Relaxed structures: P42/nmc ZrO2(001) on R-3m GeSb2Te4(0001)

6 cells of ZrO2(001) on 5 of GeSb2Te4(0001), with [010] along [10-10]; the film is strained by +2.6% and −1.3% in the plane and +0.0% along its normal. The learned potential PET-MAD placed the film on the substrate, for up to three pairs of terminations. DFT then relaxed up to 6 Å on each side of the interface, with the rest of the substrate held and the rest of the film rigid, and the same atoms of each slab alone.

The interface (10 Ge, 84 O, 20 Sb, 40 Te and 42 Zr atoms), relaxed in r2SCAN+rVV10:
196
Lattice="0 7.3783 0 -10.6496 -3.6891 0 0 0 60.48" pbc="T T F"
Te -10.648 -1.229 7.879
Te -6.388 -1.229 7.879
Te -8.518 2.46 7.879
Te -4.258 2.46 7.879
Te -2.128 6.149 7.879
Sb -8.514 -2.457 9.579
Sb -10.644 1.232 9.579
Sb -6.384 1.232 9.579
Sb -2.124 1.232 9.579
Sb -4.254 4.921 9.579
Te -10.648 -3.687 11.589
Te -8.518 0.002 11.589
Te -4.259 0.002 11.589
Te -6.389 3.692 11.589
Te -2.129 3.692 11.589
Ge -6.39 -1.23 13.245
Ge -8.52 2.459 13.245
Ge -4.26 2.459 13.245
Ge 0 2.459 13.245
Ge -2.13 6.149 13.245
Te -8.52 -2.459 14.934
Te -6.39 1.23 14.934
Te -2.13 1.23 14.934
Te -4.26 4.919 14.934
Te 0 4.919 14.934
Sb -8.52 0 16.943
Sb -4.26 0 16.943
Sb 0 0 16.943
Sb -6.39 3.689 16.943
Sb -2.13 3.689 16.943
Te -6.39 -1.23 18.643
Te -8.52 2.459 18.643
Te -4.26 2.459 18.643
Te 0 2.459 18.643
Te -2.13 6.149 18.643
Te -8.52 -2.459 21.598
Te -6.39 1.23 21.598
Te -2.13 1.23 21.598
Te -4.26 4.919 21.598
Te 0 4.919 21.598
Sb -8.52 0 23.298
Sb -4.26 0 23.298
Sb 0 0 23.298
Sb -6.39 3.689 23.298
Sb -2.13 3.689 23.298
Te -6.39 -1.23 25.306
Te -8.52 2.459 25.306
Te -4.26 2.459 25.306
Te 0 2.459 25.306
Te -2.13 6.149 25.306
Ge -8.52 -2.459 26.995
Ge -6.39 1.23 26.995
Ge -2.13 1.23 26.995
Ge -4.26 4.919 26.995
Ge 0 4.919 26.995
Te -8.531 0.011 28.662
Te -4.266 -0.008 28.685
Te -6.386 3.7 28.663
Te -2.134 3.713 28.653
Te -0.001 7.37 28.686
Sb -2.133 6.178 30.647
Sb -10.644 -1.202 30.717
Sb -6.372 -1.201 30.673
Sb -8.543 2.489 30.675
Sb -4.271 2.487 30.718
Te -8.575 -2.44 32.386
Te -10.623 1.245 32.36
Te -6.347 1.249 32.386
Te -2.136 1.262 32.402
Te -4.298 4.934 32.359
O -7.469 -0.58 35.019
O -3.917 -0.561 35.018
O -7.466 3.109 35.018
O -3.916 3.087 35.022
O -0.369 3.087 35.022
O -0.369 6.817 35.018
Zr -9.243 -0.586 35.979
Zr -5.692 -0.574 35.976
Zr -2.143 -0.569 35.979
Zr -9.242 3.115 35.976
Zr -5.692 3.103 35.978
Zr -2.143 3.097 35.981
O -9.238 -2.425 36.88
O -9.247 1.266 36.861
O -5.697 1.264 36.88
O -2.142 1.264 36.893
O -5.688 4.955 36.86
O -2.143 4.955 36.853
O -7.469 -0.564 37.623
O -3.919 -0.563 37.623
O -7.465 3.125 37.623
O -3.918 3.124 37.625
O -0.368 3.124 37.625
O -0.366 6.816 37.623
Zr -7.47 -2.435 38.556
Zr -7.465 1.255 38.556
Zr -3.916 1.254 38.561
Zr -0.369 1.254 38.561
Zr -3.918 4.944 38.553
Zr -0.366 4.944 38.553
O -9.242 -2.181 39.56
O -9.242 1.51 39.553
O -5.692 1.508 39.56
O -2.142 1.508 39.565
O -5.692 5.199 39.553
O -2.142 5.199 39.55
O -7.467 -0.318 40.209
O -3.917 -0.319 40.21
O -7.467 3.371 40.209
O -3.917 3.372 40.209
O -0.367 3.372 40.21
O -0.367 7.059 40.21
Zr -9.242 -0.576 41.218
Zr -5.692 -0.576 41.218
Zr -2.142 -0.576 41.218
Zr -9.242 3.113 41.218
Zr -5.692 3.113 41.218
Zr -2.142 3.113 41.218
O -9.242 -2.421 42.23
O -9.242 1.268 42.23
O -5.692 1.268 42.23
O -2.142 1.268 42.23
O -5.692 4.957 42.23
O -2.142 4.957 42.23
O -7.467 -0.576 42.777
O -3.917 -0.577 42.777
O -7.467 3.113 42.777
O -3.917 3.113 42.777
O -0.367 3.113 42.777
O -0.367 6.802 42.777
Zr -7.467 -2.421 43.789
Zr -7.467 1.268 43.789
Zr -3.917 1.268 43.789
Zr -0.367 1.268 43.789
Zr -3.917 4.957 43.789
Zr -0.367 4.957 43.789
O -9.242 -2.421 44.845
O -9.242 1.268 44.845
O -5.692 1.268 44.845
O -2.142 1.268 44.845
O -5.692 4.957 44.845
O -2.142 4.957 44.845
O -7.467 -0.576 45.361
O -3.917 -0.577 45.361
O -7.467 3.113 45.361
O -3.917 3.113 45.361
O -0.367 3.113 45.361
O -0.367 6.802 45.361
Zr -9.242 -0.576 46.417
Zr -5.692 -0.576 46.417
Zr -2.142 -0.576 46.417
Zr -9.242 3.113 46.417
Zr -5.692 3.113 46.417
Zr -2.142 3.113 46.417
O -9.243 -2.42 47.392
O -9.243 1.269 47.392
O -5.693 1.269 47.392
O -2.143 1.269 47.392
O -5.693 4.958 47.392
O -2.143 4.958 47.392
O -7.474 -0.577 48.025
O -3.924 -0.577 48.025
O -7.474 3.112 48.025
O -3.924 3.112 48.025
O -0.374 3.112 48.025
O -0.374 6.801 48.025
Zr -7.484 -2.421 48.995
Zr -7.484 1.268 48.995
Zr -3.934 1.268 48.995
Zr -0.384 1.268 48.995
Zr -3.934 4.957 48.995
Zr -0.384 4.957 48.995
O -9.256 -2.411 49.983
O -9.256 1.278 49.983
O -5.706 1.278 49.983
O -2.156 1.278 49.983
O -5.706 4.967 49.983
O -2.156 4.967 49.983
O -7.484 -0.565 50.727
O -3.934 -0.565 50.727
O -7.484 3.124 50.727
O -3.934 3.124 50.727
O -0.384 3.124 50.727
O -0.384 6.813 50.727
Zr -9.259 -0.57 51.68
Zr -5.709 -0.57 51.68
Zr -2.159 -0.57 51.68
Zr -9.259 3.119 51.68
Zr -5.709 3.119 51.68
Zr -2.159 3.119 51.68
O -9.261 -2.412 52.586
O -9.261 1.277 52.586
O -5.711 1.277 52.586
O -2.161 1.277 52.586
O -5.711 4.966 52.586
O -2.161 4.966 52.586

The strained slab of P42/nmc ZrO2(001) alone (84 O and 42 Zr atoms), relaxed in r2SCAN+rVV10:
126
Lattice="0 7.3783 0 -10.6496 -3.6891 0 0 0 30.72" pbc="T T F"
O -7.474 -0.589 6.578
O -3.924 -0.589 6.579
O -7.474 3.1 6.579
O -3.924 3.1 6.578
O -0.374 3.1 6.579
O -0.374 6.789 6.579
Zr -9.249 -0.587 7.539
Zr -5.699 -0.587 7.539
Zr -2.149 -0.587 7.539
Zr -9.249 3.102 7.539
Zr -5.699 3.102 7.539
Zr -2.149 3.102 7.539
O -9.248 -2.431 8.432
O -9.247 1.258 8.432
O -5.699 1.258 8.432
O -2.148 1.258 8.432
O -5.698 4.947 8.432
O -2.149 4.947 8.432
O -7.471 -0.571 9.19
O -3.921 -0.57 9.189
O -7.471 3.119 9.19
O -3.921 3.118 9.189
O -0.371 3.119 9.19
O -0.372 6.807 9.189
Zr -7.465 -2.443 10.119
Zr -7.465 1.246 10.118
Zr -3.916 1.246 10.119
Zr -0.366 1.246 10.118
Zr -3.916 4.935 10.118
Zr -0.366 4.935 10.119
O -9.241 -2.167 11.114
O -9.24 1.522 11.114
O -5.691 1.522 11.114
O -2.14 1.522 11.114
O -5.69 5.211 11.114
O -2.141 5.211 11.114
O -7.464 -0.307 11.782
O -3.914 -0.305 11.783
O -7.464 3.384 11.783
O -3.914 3.382 11.782
O -0.365 3.384 11.783
O -0.365 7.072 11.782
Zr -9.239 -0.6 12.784
Zr -5.689 -0.6 12.784
Zr -2.139 -0.6 12.784
Zr -9.239 3.089 12.784
Zr -5.689 3.089 12.784
Zr -2.139 3.089 12.784
O -9.239 -2.445 13.797
O -9.239 1.244 13.797
O -5.689 1.244 13.797
O -2.139 1.244 13.797
O -5.689 4.933 13.797
O -2.139 4.933 13.797
O -7.464 -0.601 14.343
O -3.914 -0.601 14.343
O -7.464 3.088 14.343
O -3.914 3.088 14.343
O -0.364 3.088 14.343
O -0.364 6.778 14.343
Zr -7.464 -2.445 15.355
Zr -7.464 1.244 15.355
Zr -3.914 1.244 15.355
Zr -0.364 1.244 15.355
Zr -3.914 4.933 15.355
Zr -0.364 4.933 15.355
O -9.239 -2.445 16.412
O -9.239 1.244 16.412
O -5.689 1.244 16.412
O -2.139 1.244 16.412
O -5.689 4.933 16.412
O -2.139 4.933 16.412
O -7.464 -0.601 16.927
O -3.914 -0.601 16.927
O -7.464 3.088 16.927
O -3.914 3.088 16.927
O -0.364 3.088 16.927
O -0.364 6.778 16.927
Zr -9.239 -0.6 17.984
Zr -5.689 -0.6 17.984
Zr -2.139 -0.6 17.984
Zr -9.239 3.089 17.984
Zr -5.689 3.089 17.984
Zr -2.139 3.089 17.984
O -9.24 -2.444 18.958
O -9.24 1.245 18.958
O -5.69 1.245 18.958
O -2.14 1.245 18.958
O -5.69 4.934 18.958
O -2.14 4.934 18.958
O -7.471 -0.601 19.591
O -3.921 -0.601 19.591
O -7.471 3.088 19.591
O -3.921 3.088 19.591
O -0.371 3.088 19.591
O -0.371 6.777 19.591
Zr -7.481 -2.445 20.561
Zr -7.481 1.244 20.561
Zr -3.931 1.244 20.561
Zr -0.381 1.244 20.561
Zr -3.931 4.933 20.561
Zr -0.381 4.933 20.561
O -9.253 -2.435 21.549
O -9.253 1.254 21.549
O -5.703 1.254 21.549
O -2.153 1.254 21.549
O -5.703 4.943 21.549
O -2.153 4.943 21.549
O -7.48 -0.589 22.293
O -3.931 -0.589 22.293
O -7.48 3.1 22.293
O -3.931 3.1 22.293
O -0.381 3.1 22.293
O -0.381 6.789 22.293
Zr -9.256 -0.594 23.247
Zr -5.706 -0.594 23.247
Zr -2.156 -0.594 23.247
Zr -9.256 3.095 23.247
Zr -5.706 3.095 23.247
Zr -2.156 3.095 23.247
O -9.258 -2.436 24.152
O -9.258 1.253 24.152
O -5.708 1.253 24.152
O -2.158 1.253 24.152
O -5.708 4.942 24.152
O -2.158 4.942 24.152
